Relaxed crystal structures

Na2SrGeS4 (I-42m), relaxed in r2SCAN:
{"group": "I-42m", "cell": {"a": 7.162, "c": 7.505}, "sites": [["Na", "4d", 0, 0.5, 0.25], ["Sr", "2b", 0, 0, 0.5], ["Ge", "2a", 0, 0, 0], ["S", "8i", 0.1804, 0.1804, 0.1685]]}

Na2SrGeS4 (Fmm2), relaxed in r2SCAN:
{"group": "Fmm2", "cell": {"a": 10.528, "b": 9.41, "c": 7.365}, "sites": [["Na", "8b", 0.25, 0.25, 0.264], ["Sr", "4a", 0, 0, 0.3832], ["Ge", "4a", 0, 0, -0.1092], ["S", "8d", 0.181, 0, 0.051], ["S", "8c", 0, 0.1895, 0.7125]]}

Na2SrGeS4 (Fmm2), relaxed in HSEsol:
{"group": "Fmm2", "cell": {"a": 10.43, "b": 9.327, "c": 7.249}, "sites": [["Na", "8b", 0.25, 0.25, 0.264], ["Sr", "4a", 0, 0, 0.3693], ["Ge", "4a", 0, 0, 0.8777], ["S", "8d", 0.1812, 0, 0.04], ["S", "8c", 0, 0.1902, 0.6974]]}

Li2BeGeS4 (Pmn21), relaxed in HSEsol:
{"group": "Pmn2_1", "cell": {"a": 7.058, "b": 6.762, "c": 6.006}, "sites": [["Li", "4b", 0.2489, 0.1639, 0], ["Be", "2a", 0, 0.3512, 0.4994], ["Ge", "2a", 0, 0.6493, 0.0037], ["S", "2a", 0, 0.3552, 0.8503], ["S", "2a", 0, 0.6361, 0.3713], ["S", "4b", 0.2572, 0.816, 0.8986]]}
